Relaxed point defects in Mo3Ge2Si4 (Immm)

Each is one defect in a periodic cell, named by the atoms that it adds and removes. Nearby atoms may have rearranged, and its site needn't be the most stable one. Unless it was free, the lattice is the bulk crystal's, which may come from another functional.

One interstitial H atom (Ge8HMo12Si16), relaxed in r2SCAN with the lattice free:
37
Lattice="0 9.7731 0 -4.8714 14.6596 -3.9717 -12.991 29.3192 0.0008" pbc="T T T"
Mo -8.104 27.65 -3.966
Mo -11.352 30.984 -3.965
Mo -8.104 30.985 -3.966
Mo -11.358 34.204 -3.969
Mo -11.352 37.424 -3.965
Mo -17.854 43.977 -3.965
Mo -14.599 43.977 -3.964
Mo -17.851 47.196 -3.965
Mo -17.851 50.531 -3.965
H -9.726 34.204 -3.093
Si -6.481 22.769 -2.686
Si -6.481 26.093 -2.686
Si -12.983 32.538 -2.682
Si -12.983 35.87 -2.682
Si -16.22 42.317 -2.685
Si -16.22 45.637 -2.685
Ge -6.477 19.544 -2.637
Si -9.727 26.224 -2.634
Ge -9.727 29.317 -2.628
Si -9.727 32.411 -2.634
Ge -16.222 39.091 -2.636
Ge -12.985 39.091 -2.634
Si -1.61 8.107 -1.279
Si -1.61 11.436 -1.279
Ge -4.854 14.658 -1.331
Si -4.855 17.864 -1.295
Si -8.085 21.195 -1.264
Si -4.855 21.224 -1.295
Ge -8.083 24.431 -1.317
Si -11.377 27.671 -1.262
Si -8.085 27.667 -1.264
Si -11.377 30.964 -1.262
Ge -14.598 34.204 -1.331
Ge -11.383 34.204 -1.316
Mo -3.226 9.771 0
Mo -9.729 22.761 -0.007
Mo -9.729 26.101 -0.007
